Relaxed point defects in CdSiN2 (I-42d)

Each is one defect in a periodic cell, named by the atoms that it adds and removes. Nearby atoms may have rearranged, and its site needn't be the most stable one. Unless it was free, the lattice is the bulk crystal's, which may come from another functional.

Cd in place of one N atom (Cd17N31Si16, charge +1), loosely relaxed in r2SCAN:
64
Lattice="-9.6025 0 0 0 -9.6025 0 -4.8012 -4.8012 8.1649" pbc="T T T"
Cd -4.81 -9.599 0.049
Si -2.362 -7.192 0.008
Cd -9.6 -4.814 0.001
Cd -8.507 -8.403 1.03
N -3.105 -8.404 1.018
N -6.364 -5.851 1.017
N -1.689 -5.942 1.008
N -7.965 -3.603 1.019
N -3.157 -3.601 1.019
N -6.36 -1.357 1.026
N -1.685 -1.26 1.031
Si -2.362 -9.613 2.032
Cd -4.808 -7.208 1.992
Cd -9.596 -2.391 2.039
Si -2.428 -4.771 2.051
Si -7.173 -4.729 2.075
Cd -4.727 -2.446 2.091
Si -7.162 -9.972 2.173
Cd -9.895 -6.865 2.423
N -10.704 -8.892 3.027
N -6.009 -8.938 2.989
N -3.55 -10.352 3.063
N -3.611 -5.548 3.065
N -10.806 -4.042 3.073
N -5.973 -4.03 3.111
N -8.336 -5.453 3.163
N -8.33 -10.573 3.279
Si -4.794 -9.637 4.033
Cd -7.166 -7.242 4.009
Cd -11.974 -11.99 4.115
Si -9.543 -9.653 4.117
Cd -2.48 -7.171 4.134
Si -4.782 -4.797 4.109
Si -9.61 -4.738 4.129
Cd -7.158 -2.54 4.26
N -4.104 -8.393 5.004
N -10.344 -10.791 5.142
N -5.538 -10.813 5.064
N -8.814 -8.394 5.074
N -10.357 -6.008 5.071
N -5.556 -5.994 5.13
N -4.014 -3.612 5.132
N -8.91 -3.61 5.207
Cd -11.96 -9.464 5.948
Si -4.744 -11.954 6.087
Cd -7.173 -9.618 6.093
Si -4.81 -7.262 6.076
Si -9.585 -7.208 6.094
Cd -7.285 -4.834 6.067
Si -9.602 -11.966 6.175
Cd -11.969 -4.769 6.197
N -13.136 -11.032 6.928
N -8.36 -11.252 7.148
N -10.776 -7.974 7.092
N -6.003 -7.961 7.132
N -13.141 -6.542 7.052
N -8.413 -6.456 7.138
N -10.822 -12.674 7.216
N -5.912 -12.716 7.171
Cd -5.104 -5.132 7.772
Si -11.969 -11.636 8.033
Cd -9.534 -9.554 8.115
Si -11.972 -7.275 8.133
Si -7.227 -7.232 8.152

Cd in place of one N atom (Cd17N31Si16, charge +3), loosely relaxed in r2SCAN:
64
Lattice="-9.6025 0 0 0 -9.6025 0 -4.8012 -4.8012 8.1649" pbc="T T T"
Cd -4.758 -9.607 0.025
Si -2.378 -7.196 0.006
Cd -9.603 -4.802 0.028
Si -2.424 -2.426 0.002
Cd -8.595 -8.381 1.007
N -3.119 -8.403 1.018
N -6.409 -5.976 1.031
N -1.671 -5.962 1.01
N -7.939 -3.602 1.013
N -3.172 -3.6 1.023
N -6.417 -1.229 1.008
N -1.673 -1.245 1.043
Si -2.385 -9.609 2.039
Cd -4.757 -7.206 2.02
Si -7.185 -4.768 2.049
Si -2.426 -4.777 2.042
Cd -9.6 -2.407 2.014
Cd -4.743 -2.435 2.083
Si -7.024 -9.885 2.262
Cd -9.994 -6.895 2.535
N -8.38 -10.423 3.116
N -3.565 -10.361 3.069
N -10.767 -8.874 3.062
N -5.949 -8.871 3.077
N -3.602 -5.553 3.068
N -8.362 -5.511 3.101
N -5.98 -4.053 3.073
N -10.802 -4.043 3.05
Si -9.574 -9.608 4.109
Si -4.753 -9.641 4.094
Cd -7.174 -7.213 4.073
Si -4.785 -4.803 4.096
Si -9.599 -4.737 4.09
Cd -11.972 -2.403 4.083
Cd -2.524 -7.163 4.201
Cd -7.146 -2.479 4.167
N -10.339 -10.794 5.113
N -5.537 -10.815 5.096
N -8.822 -8.393 5.087
N -4.053 -8.441 5.112
N -10.335 -5.997 5.065
N -5.537 -6.008 5.135
N -8.848 -3.568 5.096
N -4.021 -3.611 5.116
Cd -11.948 -9.52 6.034
Cd -7.313 -4.835 6.015
Si -9.547 -11.969 6.109
Si -4.773 -12.002 6.095
Cd -7.171 -9.6 6.122
Si -4.804 -7.269 6.111
Si -9.584 -7.199 6.107
Cd -11.976 -4.791 6.131
N -10.746 -12.748 7.125
N -13.167 -11.186 7.087
N -8.364 -11.245 7.138
N -10.782 -7.948 7.126
N -13.165 -6.488 7.097
N -8.401 -6.451 7.138
N -5.956 -12.734 7.155
N -5.999 -7.958 7.159
Cd -5.19 -5.118 7.698
Si -11.803 -11.712 7.93
Cd -9.54 -9.562 8.122
Si -11.986 -7.232 8.149

Cd in place of one N atom (Cd17N31Si16, charge +5), loosely relaxed in r2SCAN:
64
Lattice="-9.6025 0 0 0 -9.6025 0 -4.8012 -4.8012 8.1649" pbc="T T T"
Cd -4.749 -9.605 0.015
Si -2.394 -7.196 0.009
Cd -0.025 -4.782 0.037
Si -2.428 -2.414 0.006
N -3.132 -8.406 1.016
Cd -8.349 -8.35 1.017
N -6.452 -6.039 1.041
N -1.678 -5.968 0.997
N -7.942 -3.603 1.017
N -3.173 -3.598 1.021
N -6.445 -1.176 1
N -1.68 -1.237 1.05
Si -2.398 -9.61 2.035
Cd -4.747 -7.206 2.023
Si -7.207 -4.782 2.043
Si -2.428 -4.787 2.032
Cd -9.625 -2.422 2.007
Cd -4.721 -2.448 2.096
Si -6.933 -10.012 2.399
Cd -9.973 -6.941 2.458
N -10.803 -4.058 3.041
N -8.421 -10.371 3.063
N -3.574 -10.352 3.083
N -10.787 -8.86 3.063
N -5.954 -8.853 3.109
N -8.378 -5.553 3.078
N -3.612 -5.559 3.054
N -5.991 -4.064 3.054
Si -9.592 -9.581 4.117
Si -4.735 -9.628 4.13
Cd -7.186 -7.198 4.132
Si -9.607 -4.764 4.075
Si -4.791 -4.814 4.084
Cd -11.974 -2.421 4.058
Cd -2.518 -7.154 4.164
Cd -7.149 -2.523 4.182
N -10.357 -10.801 5.099
N -5.554 -10.816 5.102
N -8.835 -8.396 5.105
N -4.044 -8.423 5.146
N -10.344 -6.004 5.063
N -5.538 -6.005 5.135
N -8.838 -3.584 5.067
N -4.032 -3.615 5.097
Cd -11.936 -9.474 6.005
Si -9.533 -11.986 6.077
Si -4.794 -12.037 6.085
Cd -7.174 -9.584 6.142
Si -9.593 -7.19 6.115
Si -4.811 -7.24 6.137
Cd -11.985 -4.806 6.077
Cd -7.305 -4.842 6.056
N -10.748 -12.758 7.094
N -8.372 -11.253 7.122
N -13.222 -11.247 7.147
N -10.792 -7.942 7.144
N -13.18 -6.447 7.132
N -8.411 -6.445 7.144
N -5.982 -12.75 7.153
N -6.004 -7.945 7.166
Si -11.709 -11.579 7.779
Cd -5.149 -5.059 7.785
Cd -9.517 -9.551 8.113
Si -12.004 -7.226 8.161

Cd in place of one N atom (Cd17N31Si16, charge -1), loosely relaxed in r2SCAN:
64
Lattice="-9.6025 0 0 0 -9.6025 0 -4.8012 -4.8012 8.1649" pbc="T T T"
Cd -4.835 -9.597 0.046
Cd -8.448 -8.453 1.015
N -3.096 -8.407 0.994
N -1.674 -5.964 1.023
N -6.413 -5.84 1.031
N -7.98 -3.601 1.046
N -3.133 -3.608 1.012
N -1.677 -1.272 0.991
N -6.398 -1.345 1.053
Si -2.332 -9.621 1.994
Cd -4.824 -7.214 1.978
Cd -9.59 -2.359 2.045
Si -2.411 -4.779 2.05
Si -7.193 -4.717 2.104
Cd -4.728 -2.439 2.078
Si -7.157 -9.911 2.229
Cd -9.795 -6.867 2.412
N -3.505 -10.379 3.028
N -10.705 -8.905 3.017
N -5.922 -8.95 2.994
N -3.611 -5.548 3.044
N -10.806 -4.043 3.081
N -5.964 -4.025 3.103
N -8.335 -5.379 3.231
N -8.31 -10.586 3.332
Cd -7.204 -7.278 3.93
Si -4.729 -9.659 4.007
Cd -11.964 -11.998 4.128
Si -9.548 -9.647 4.117
Cd -2.438 -7.158 4.112
Si -4.776 -4.802 4.096
Si -9.636 -4.725 4.178
Cd -7.16 -2.567 4.295
N -5.51 -10.807 5.017
N -4.063 -8.406 4.954
N -8.836 -8.395 5.093
N -10.385 -5.991 5.125
N -5.545 -6.022 5.095
N -4.021 -3.593 5.092
N -10.359 -10.777 5.15
N -8.949 -3.6 5.264
Cd -7.168 -9.646 6.048
Cd -11.957 -9.441 5.973
Si -4.796 -7.299 6.04
Si -4.767 -11.955 6.072
Si -9.592 -7.204 6.114
Cd -7.26 -4.838 6.08
Si -9.625 -11.939 6.207
Cd -12.078 -4.739 6.337
N -13.162 -11.014 6.916
N -6.044 -12.649 7.029
N -13.121 -6.697 7.005
N -10.74 -7.981 7.148
N -6.016 -7.986 7.088
N -8.408 -6.455 7.139
N -8.403 -11.198 7.18
N -10.82 -12.628 7.255
Cd -5.033 -5.131 7.745
Si -12.026 -11.643 8.048
Si -7.178 -11.975 8.144
Si -11.981 -7.29 8.145
Si -7.214 -7.243 8.129
Cd -9.551 -9.557 8.163
Cd -4.81 -9.603 8.163

Cd in place of one N atom (Cd17N31Si16, charge -3), loosely relaxed in r2SCAN:
64
Lattice="-9.6025 0 0 0 -9.6025 0 -4.8012 -4.8012 8.1649" pbc="T T T"
Cd -4.812 -9.588 0.038
Si -2.347 -7.184 0.01
Cd -9.571 -4.873 0.002
Si -2.43 -2.436 -0.001
Cd -8.446 -8.352 1.005
N -3.087 -8.403 1.041
N -1.717 -5.915 1.01
N -6.358 -5.823 0.986
N -7.966 -3.6 1.001
N -3.168 -3.612 1.015
N -6.398 -1.352 1.008
N -1.75 -1.298 1.084
Cd -4.83 -7.214 2.004
Cd -9.579 -2.364 2.039
Si -7.167 -9.867 2.13
Si -2.387 -9.635 2.083
Si -2.427 -4.764 2.058
Si -7.174 -4.719 2.061
Cd -4.757 -2.441 2.056
Cd -9.893 -6.934 2.403
N -3.603 -10.417 3.046
N -5.949 -8.961 2.993
N -3.61 -5.541 3.065
N -10.816 -4.027 3.084
N -5.955 -4.025 3.082
N -8.329 -5.328 3.17
N -8.319 -10.535 3.265
N -10.913 -8.981 3.259
Cd -7.314 -7.287 3.811
Si -4.783 -9.657 4.035
Si -9.563 -9.64 4.114
Si -4.793 -4.806 4.098
Si -9.601 -4.72 4.138
Cd -11.961 -11.98 4.15
Cd -2.458 -7.133 4.168
Cd -7.136 -2.52 4.238
N -4.111 -8.408 4.984
N -5.526 -10.801 5.077
N -8.828 -8.41 5.114
N -10.343 -5.968 5.113
N -5.573 -6.037 5.062
N -4.041 -3.598 5.092
N -10.287 -10.816 5.152
N -8.86 -3.604 5.204
Cd -11.941 -9.469 5.925
Si -4.828 -7.276 6.049
Si -4.753 -11.968 6.1
Cd -7.156 -9.611 6.081
Si -9.576 -7.191 6.098
Cd -7.21 -4.839 6.084
Si -9.52 -11.959 6.16
Cd -12.106 -4.689 6.397
N -13.087 -11.069 6.907
N -13.129 -6.658 6.981
N -6.021 -12.662 7.054
N -10.751 -7.969 7.1
N -6.005 -7.962 7.145
N -8.4 -6.456 7.141
N -10.689 -12.654 7.175
N -8.342 -11.217 7.169
Cd -5.053 -5.137 7.911
Si -11.9 -11.746 8.031
Cd -9.532 -9.56 8.1
Si -11.984 -7.282 8.103

Cd in place of one N atom (Cd17N31Si16, charge +2, atomic moments summing to 0.6 μB), loosely relaxed in r2SCAN:
64
Lattice="-9.6025 0 0 0 -9.6025 0 -4.8012 -4.8012 8.1649" pbc="T T T"
Cd -4.786 -9.601 0.037
Si -2.371 -7.193 0.004
Cd -9.598 -4.811 0.01
Cd -8.554 -8.4 1.041
N -3.109 -8.404 1.017
N -1.679 -5.951 1.005
N -6.395 -5.921 1.018
N -7.952 -3.604 1.017
N -3.166 -3.598 1.02
N -6.385 -1.294 1.028
N -1.67 -1.25 1.032
Si -2.368 -9.611 2.033
Cd -4.784 -7.208 2.003
Si -2.428 -4.774 2.043
Cd -9.595 -2.399 2.027
Si -7.181 -4.755 2.06
Cd -4.736 -2.438 2.09
Si -7.089 -9.919 2.227
Cd -9.954 -6.88 2.483
N -10.725 -8.885 3.038
N -5.971 -8.9 3.04
N -3.551 -10.353 3.067
N -3.607 -5.554 3.064
N -8.353 -5.49 3.129
N -10.804 -4.044 3.059
N -5.978 -4.048 3.089
N -8.347 -10.514 3.214
Cd -7.166 -7.229 4.048
Cd -11.972 -11.998 4.099
Si -9.554 -9.635 4.115
Si -4.766 -9.636 4.067
Si -4.782 -4.801 4.1
Si -9.607 -4.739 4.109
Cd -2.503 -7.169 4.169
Cd -7.151 -2.513 4.212
N -10.343 -10.793 5.127
N -5.539 -10.811 5.075
N -8.818 -8.395 5.083
N -4.073 -8.413 5.064
N -10.348 -6.004 5.067
N -5.545 -5.999 5.136
N -8.883 -3.589 5.149
N -4.019 -3.61 5.121
Cd -11.95 -9.492 5.997
Cd -7.307 -4.836 6.033
Si -9.578 -11.968 6.142
Si -4.757 -11.972 6.085
Cd -7.171 -9.61 6.109
Si -4.803 -7.263 6.099
Si -9.585 -7.203 6.102
Cd -11.972 -4.779 6.161
N -13.148 -11.091 6.985
N -8.365 -11.248 7.143
N -10.78 -7.956 7.112
N -6 -7.96 7.146
N -13.156 -6.505 7.088
N -8.407 -6.452 7.139
N -10.787 -12.713 7.169
N -5.937 -12.719 7.153
Cd -5.158 -5.109 7.714
Si -11.904 -11.693 7.98
Cd -9.545 -9.562 8.123
Si -11.978 -7.251 8.149
Si -7.225 -7.229 8.159

Cd in place of one N atom (Cd17N31Si16, charge +4, atomic moments summing to 0.7 μB), loosely relaxed in r2SCAN:
64
Lattice="-9.6025 0 0 0 -9.6025 0 -4.8012 -4.8012 8.1649" pbc="T T T"
Cd -4.748 -9.607 0.017
Si -2.382 -7.194 0.014
Cd -9.613 -4.793 0.043
Si -2.427 -2.425 0.001
Cd -8.625 -8.377 1.007
N -3.124 -8.405 1.017
N -6.418 -5.993 1.044
N -1.669 -5.966 1.013
N -7.934 -3.602 1.016
N -3.173 -3.6 1.021
N -6.422 -1.21 0.997
N -1.673 -1.243 1.038
Si -2.387 -9.612 2.03
Cd -4.747 -7.205 2.025
Si -2.428 -4.779 2.039
Cd -9.61 -2.412 2.004
Si -7.189 -4.768 2.054
Cd -4.734 -2.438 2.085
Si -6.986 -9.918 2.295
Cd -9.991 -6.889 2.541
N -10.765 -8.867 3.047
N -10.801 -4.044 3.045
N -8.394 -10.396 3.084
N -3.563 -10.36 3.071
N -5.945 -8.863 3.088
N -3.603 -5.556 3.068
N -8.361 -5.517 3.103
N -5.98 -4.051 3.074
Si -9.58 -9.593 4.109
Si -4.743 -9.644 4.104
Cd -7.173 -7.207 4.089
Si -4.783 -4.808 4.095
Si -9.599 -4.733 4.086
Cd -11.973 -2.411 4.074
Cd -2.531 -7.162 4.198
Cd -7.149 -2.485 4.166
N -10.345 -10.79 5.106
N -5.542 -10.821 5.099
N -8.823 -8.39 5.085
N -4.046 -8.446 5.128
N -10.335 -5.995 5.058
N -5.535 -6.01 5.14
N -8.844 -3.559 5.084
N -4.021 -3.617 5.117
Cd -11.944 -9.515 6.033
Cd -7.326 -4.837 6.016
Si -9.541 -11.965 6.102
Si -4.78 -12.02 6.094
Cd -7.173 -9.593 6.128
Si -4.803 -7.27 6.121
Si -9.586 -7.196 6.105
Cd -11.972 -4.797 6.116
N -10.742 -12.749 7.118
N -13.19 -11.214 7.122
N -8.36 -11.245 7.134
N -10.783 -7.95 7.126
N -13.164 -6.481 7.103
N -8.403 -6.45 7.135
N -5.956 -12.741 7.169
N -6 -7.96 7.161
Cd -5.194 -5.126 7.681
Si -11.769 -11.679 7.899
Cd -9.532 -9.56 8.122
Si -11.988 -7.234 8.15

Cd in place of one N atom (Cd17N31Si16, charge -2, atomic moments summing to 0.6 μB), loosely relaxed in r2SCAN:
64
Lattice="-9.6025 0 0 0 -9.6025 0 -4.8012 -4.8012 8.1649" pbc="T T T"
Cd -4.824 -9.592 0.047
Si -2.356 -7.181 0.003
Cd -9.588 -4.856 -0.001
Cd -8.439 -8.38 1.013
N -3.095 -8.403 1.027
N -1.7 -5.936 1.024
N -6.383 -5.833 0.993
N -7.977 -3.601 1.01
N -3.149 -3.604 1.016
N -6.402 -1.352 1.026
N -1.708 -1.274 1.04
Cd -4.833 -7.216 1.992
Cd -9.59 -2.372 2.043
Si -2.365 -9.627 2.051
Si -2.421 -4.768 2.058
Si -7.185 -4.719 2.07
Cd -4.747 -2.44 2.061
Si -7.173 -9.891 2.17
Cd -9.854 -6.901 2.427
N -3.564 -10.408 3.039
N -5.941 -8.965 2.987
N -3.613 -5.546 3.056
N -10.817 -4.028 3.092
N -5.958 -4.025 3.079
N -10.837 -8.945 3.173
N -8.333 -5.335 3.195
N -8.324 -10.561 3.288
Cd -7.267 -7.279 3.857
Si -4.767 -9.665 4.02
Si -9.559 -9.645 4.122
Cd -2.457 -7.143 4.148
Si -4.791 -4.804 4.092
Cd -11.965 -11.984 4.151
Si -9.612 -4.717 4.158
Cd -7.151 -2.544 4.249
N -5.53 -10.811 5.049
N -4.102 -8.411 4.969
N -8.828 -8.406 5.11
N -10.358 -5.978 5.117
N -5.569 -6.032 5.071
N -4.038 -3.6 5.092
N -10.317 -10.797 5.162
N -8.888 -3.601 5.234
Cd -11.95 -9.45 5.942
Si -4.821 -7.286 6.041
Si -4.762 -11.965 6.085
Cd -7.158 -9.621 6.067
Si -9.581 -7.197 6.107
Cd -7.222 -4.834 6.092
Si -9.556 -11.949 6.181
Cd -12.08 -4.714 6.356
N -13.113 -11.045 6.894
N -13.127 -6.672 6.982
N -6.018 -12.664 7.061
N -10.746 -7.976 7.12
N -6.007 -7.972 7.125
N -8.404 -6.452 7.144
N -10.734 -12.646 7.202
N -8.359 -11.208 7.174
Cd -5.015 -5.131 7.852
Si -11.95 -11.704 8.017
Cd -9.536 -9.56 8.128
Si -11.985 -7.286 8.116
Si -7.219 -7.234 8.151

Cd in place of one Si atom (Cd17N32Si15, charge -2), loosely relaxed in r2SCAN:
64
Lattice="-9.6025 0 0 0 -9.6025 0 -4.8012 -4.8012 8.1649" pbc="T T T"
Si -7.205 -7.244 0.033
Cd 0 -4.799 -0.001
Si -2.395 -2.358 0.035
Cd -4.808 0 0
Cd -9.602 -9.606 0.072
N -3.25 -8.386 0.919
N -1.702 -5.97 0.944
N -7.902 -3.632 0.946
N -6.356 -1.224 0.928
N -6.437 -6.022 1.02
N -3.165 -3.582 1.019
N -7.931 -8.442 1.056
N -1.67 -1.164 1.063
Si -7.133 -9.692 1.995
Si -2.473 -9.516 1.991
Cd -9.592 -7.166 2.002
Cd -4.794 -7.203 2.037
Si -7.185 -4.8 2.009
Si -2.419 -4.808 2.009
Cd -9.609 -2.433 2.019
Cd -4.807 -2.402 2.039
N -11.009 -8.555 2.843
N -8.204 -10.635 2.859
N -3.618 -10.329 3.046
N -5.983 -8.875 3.044
N -8.4 -5.525 3.026
N -10.804 -4.084 3.023
N -3.609 -5.537 3.054
N -5.995 -4.068 3.051
Cd -7.164 -7.184 4.03
Cd -2.439 -2.422 4.026
Cd -9.612 -9.59 4.082
Si -4.801 -9.603 4.089
Cd -12.023 -7.165 4.132
Si -9.601 -4.803 4.07
Si -4.801 -4.801 4.08
Cd -7.186 -2.438 4.128
N -5.523 -10.807 5.132
N -4.081 -8.404 5.138
N -10.329 -5.986 5.114
N -5.535 -5.996 5.107
N -8.875 -3.622 5.116
N -4.067 -3.609 5.109
N -10.643 -11.009 5.304
N -8.558 -8.197 5.319
Cd -12.003 -4.796 6.122
Cd -7.202 -4.81 6.125
Si -9.692 -12.077 6.165
Si -4.799 -12.023 6.151
Cd -12.035 -9.598 6.15
Cd -7.166 -9.616 6.153
Si -4.806 -7.187 6.151
Si -9.515 -7.131 6.173
N -6.02 -12.769 7.142
N -8.443 -11.276 7.101
N -10.764 -7.935 7.104
N -13.183 -6.44 7.139
N -10.823 -12.851 7.236
N -13.237 -11.304 7.215
N -5.97 -7.9 7.216
N -8.385 -6.352 7.244
Si -7.244 -12.001 8.125
Cd -9.602 -9.605 8.09
Si -11.96 -7.207 8.128

Cd in place of one Si atom (Cd17N32Si15, charge -1, atomic moments summing to 0.8 μB), loosely relaxed in r2SCAN:
64
Lattice="-9.6025 0 0 0 -9.6025 0 -4.8012 -4.8012 8.1649" pbc="T T T"
Si -7.202 -7.231 0.034
Si -2.394 -2.376 0.039
Cd -4.806 -0.014 0.001
Cd -9.606 -9.595 0.056
N -3.243 -8.401 0.907
N -1.699 -5.977 0.948
N -6.384 -1.225 0.949
N -6.442 -6.009 1.021
N -7.921 -3.615 0.969
N -3.168 -3.59 1.021
N -7.941 -8.425 1.057
N -1.666 -1.169 1.054
Si -7.114 -9.636 1.995
Si -2.471 -9.527 1.99
Cd -9.603 -7.154 2.003
Cd -4.781 -7.189 2.02
Si -7.194 -4.796 2.017
Si -2.415 -4.81 2.011
Cd -9.615 -2.43 2.015
Cd -4.805 -2.411 2.047
N -8.162 -10.622 2.88
N -11.003 -8.568 2.854
N -3.619 -10.334 3.041
N -5.971 -8.851 3.044
N -8.404 -5.525 3.033
N -10.803 -4.078 3.026
N -3.609 -5.535 3.053
N -5.997 -4.067 3.053
Cd -7.147 -7.158 4.021
Cd -2.453 -2.436 4.019
Cd -9.62 -9.604 4.082
Si -4.793 -9.599 4.088
Cd -2.436 -7.162 4.125
Si -9.606 -4.804 4.074
Si -4.8 -4.801 4.081
Cd -7.162 -2.465 4.159
N -5.523 -10.802 5.126
N -4.074 -8.404 5.138
N -10.346 -5.986 5.113
N -5.535 -5.994 5.11
N -8.87 -3.628 5.123
N -4.068 -3.608 5.109
N -10.625 -11.027 5.281
N -8.556 -8.195 5.296
Si -4.795 -12.016 6.146
Cd -12.035 -9.608 6.14
Si -4.807 -7.191 6.149
Cd -12.012 -4.79 6.123
Cd -7.195 -4.816 6.132
Si -9.676 -12.086 6.173
Cd -7.157 -9.619 6.162
Si -9.555 -7.139 6.158
N -6.014 -12.764 7.137
N -8.438 -11.27 7.101
N -10.78 -7.944 7.109
N -13.195 -6.435 7.144
N -10.816 -12.85 7.246
N -13.224 -11.293 7.203
N -5.98 -7.91 7.205
N -8.398 -6.388 7.226
Si -7.236 -12.002 8.122
Cd -9.602 -9.606 8.104
Si -11.982 -7.21 8.126
Cd -4.802 -9.604 8.163

Si in place of one N atom (Cd16N31Si17, charge +1), loosely relaxed in r2SCAN:
64
Lattice="-9.6025 0 0 0 -9.6025 0 -4.8012 -4.8012 8.1649" pbc="T T T"
Cd -4.805 -9.597 0.038
Si -7.195 -2.408 0.019
Si -2.422 -2.409 0.004
Si -8.233 -8.444 0.999
N -3.118 -8.401 1.017
N -1.686 -5.973 0.97
N -6.389 -5.905 0.961
N -7.972 -3.594 1.021
N -3.172 -3.601 1.014
N -6.417 -1.252 1.077
N -1.691 -1.242 1.06
Cd -4.817 -7.209 2.002
Si -7.188 -4.779 2.018
Si -2.425 -4.796 2.02
Si -2.399 -9.611 2.06
Cd -9.59 -2.375 2.056
Cd -4.756 -2.431 2.094
Cd -9.874 -7.084 2.25
Si -7.098 -9.795 2.267
N -8.389 -5.57 3.039
N -3.612 -5.56 3.044
N -10.803 -4.068 3.028
N -3.575 -10.355 3.089
N -10.808 -8.891 3.126
N -5.933 -8.861 3.127
N -6.005 -4.07 3.073
N -8.339 -10.485 3.246
Si -9.572 -9.633 4.129
Si -4.742 -9.604 4.127
Cd -7.185 -7.224 4.078
Cd -2.467 -7.171 4.126
Si -9.613 -4.797 4.061
Si -4.794 -4.811 4.082
Cd -11.977 -2.413 4.086
Cd -7.141 -2.502 4.197
N -10.36 -10.813 5.115
N -5.538 -10.793 5.09
N -8.842 -8.398 5.116
N -4.037 -8.384 5.128
N -10.355 -6.012 5.064
N -5.545 -6.002 5.116
N -8.871 -3.633 5.089
N -4.036 -3.606 5.089
Si -9.573 -12.006 6.087
Si -4.778 -11.982 6.084
Cd -7.172 -9.606 6.111
Cd -11.942 -9.509 6.052
Si -9.602 -7.19 6.118
Si -4.804 -7.209 6.133
Cd -11.998 -4.784 6.14
Cd -7.254 -4.835 6.073
N -6.044 -12.715 7.037
N -13.157 -11.13 6.995
N -10.767 -12.747 7.112
N -8.403 -11.251 7.115
N -10.8 -7.917 7.141
N -13.191 -6.445 7.148
N -8.414 -6.44 7.148
N -6.006 -7.94 7.156
Si -11.908 -11.786 7.992
Cd -5.069 -4.916 7.981
Si -7.205 -12.001 8.123
Cd -9.551 -9.56 8.103
Cd -4.794 -9.611 8.147

Si in place of one N atom (Cd16N31Si17, charge +3), loosely relaxed in r2SCAN:
64
Lattice="-9.6025 0 0 0 -9.6025 0 -4.8012 -4.8012 8.1649" pbc="T T T"
Si -2.37 -7.191 0.027
Cd -0.036 -4.728 0.045
Cd -4.539 -0.085 0.067
N -6.627 -0.949 0.836
N -3.113 -3.611 1.02
N -1.643 -1.231 0.988
N -3.098 -8.384 1.072
N -1.614 -6.011 1.056
N -6.4 -5.869 1.107
N -7.949 -3.529 1.082
Si -2.351 -9.637 2.028
Cd -9.565 -7.215 2.067
Cd -4.785 -7.194 2.059
Si -2.381 -4.804 2.056
Si -7.216 -4.707 2.103
Cd -4.701 -2.476 2.134
Cd -9.634 -2.391 2.057
Si -7.161 -9.655 2.27
N -3.584 -10.377 3.023
N -10.728 -8.907 3.031
N -8.4 -10.405 3.138
N -5.959 -8.841 3.106
N -8.392 -5.54 3.072
N -3.605 -5.527 3.073
N -10.8 -4.05 3.085
N -6.021 -3.971 3.102
Cd -2.392 -7.279 3.939
Cd -11.971 -12.004 4.108
Si -9.601 -9.636 4.146
Si -4.758 -9.639 4.079
Cd -7.232 -7.197 4.121
Si -9.615 -4.815 4.095
Si -4.826 -4.781 4.075
Cd -7.22 -12.043 4.221
N -4.02 -8.416 5.026
N -5.534 -10.806 5.094
N -8.856 -8.433 5.133
N -10.351 -6.062 5.057
N -5.557 -6.011 5.075
N -4.059 -3.564 5.07
N -10.377 -10.826 5.182
N -8.909 -3.648 5.183
Cd -12.161 -5.055 5.737
Si -4.794 -11.99 6.12
Cd -7.198 -9.65 6.125
Cd -11.988 -9.483 6.064
Si -4.832 -7.279 6.053
Si -9.604 -7.219 6.126
Cd -7.196 -4.814 6.085
Si -9.601 -12.024 6.186
N -5.996 -12.724 7.137
N -6.03 -7.997 7.085
N -13.249 -6.621 7.073
N -8.38 -6.479 7.116
N -8.414 -11.275 7.193
N -13.216 -11.15 7.155
N -10.77 -7.932 7.206
N -10.808 -12.734 7.379
Cd -4.942 -4.905 7.98
Si -12.1 -13.897 8.122
Si -11.921 -11.605 8.112
Si -12.062 -7.241 8.111
Si -7.184 -7.241 8.134
Cd -9.524 -9.556 8.157

Si in place of one N atom (Cd16N31Si17, charge +5), loosely relaxed in r2SCAN:
64
Lattice="-9.6025 0 0 0 -9.6025 0 -4.8012 -4.8012 8.1649" pbc="T T T"
Cd -4.793 -9.58 0.012
Cd -4.694 -4.743 0.019
Si -2.301 -2.357 0.027
N -3.15 -8.381 1.025
N -6.467 -6.03 1.018
N -1.635 -5.987 1
N -7.919 -3.61 0.967
N -6.492 -1.161 0.999
N -3.034 -3.531 1.063
N -1.482 -1.114 1.163
Si -9.742 -9.657 1.788
Cd -9.495 -7.017 1.873
Cd -4.788 -7.165 2.021
Si -7.179 -4.782 2.02
Cd -4.754 -2.445 2.015
Si -2.541 -9.571 2.077
Si -2.381 -4.806 2.051
Cd -9.564 -2.756 2.08
Si -7.043 -9.848 2.252
N -8.559 -10.288 2.968
N -10.756 -8.913 3.04
N -8.367 -5.542 3.044
N -3.605 -5.546 3.032
N -5.974 -4.036 3.012
N -3.657 -10.36 3.059
N -6.038 -8.811 3.071
N -10.828 -4.115 3.156
Cd -2.396 -11.99 4.069
Si -4.804 -9.564 4.081
Cd -7.205 -7.157 4.122
Cd -11.971 -7.108 4.073
Si -9.566 -4.837 4.109
Si -4.79 -4.79 4.055
Cd -7.128 -2.544 4.224
Si -9.621 -9.57 4.281
N -4.022 -8.365 5.046
N -5.6 -10.74 5.06
N -10.27 -6.052 5.115
N -5.542 -5.971 5.089
N -8.844 -3.595 5.098
N -4.058 -3.577 5.095
N -10.386 -10.798 5.157
N -8.794 -8.398 5.173
Si -4.839 -11.943 6.038
Cd -11.875 -4.784 5.963
Si -9.564 -11.997 6.124
Cd -12 -9.449 6.083
Si -4.77 -7.171 6.078
Cd -7.212 -4.826 6.14
Cd -7.16 -9.573 6.209
Si -9.532 -7.189 6.2
N -6.047 -12.685 7.044
N -10.796 -12.773 7.122
N -13.234 -11.216 7.097
N -13.119 -6.433 7.051
N -8.416 -11.23 7.165
N -10.735 -7.943 7.204
N -5.934 -7.881 7.151
N -8.346 -6.408 7.233
Cd -4.562 -4.606 7.57
Si -11.831 -11.689 7.872
Cd -4.82 -9.562 8.089
Si -11.992 -7.196 8.129
Si -7.199 -11.982 8.151
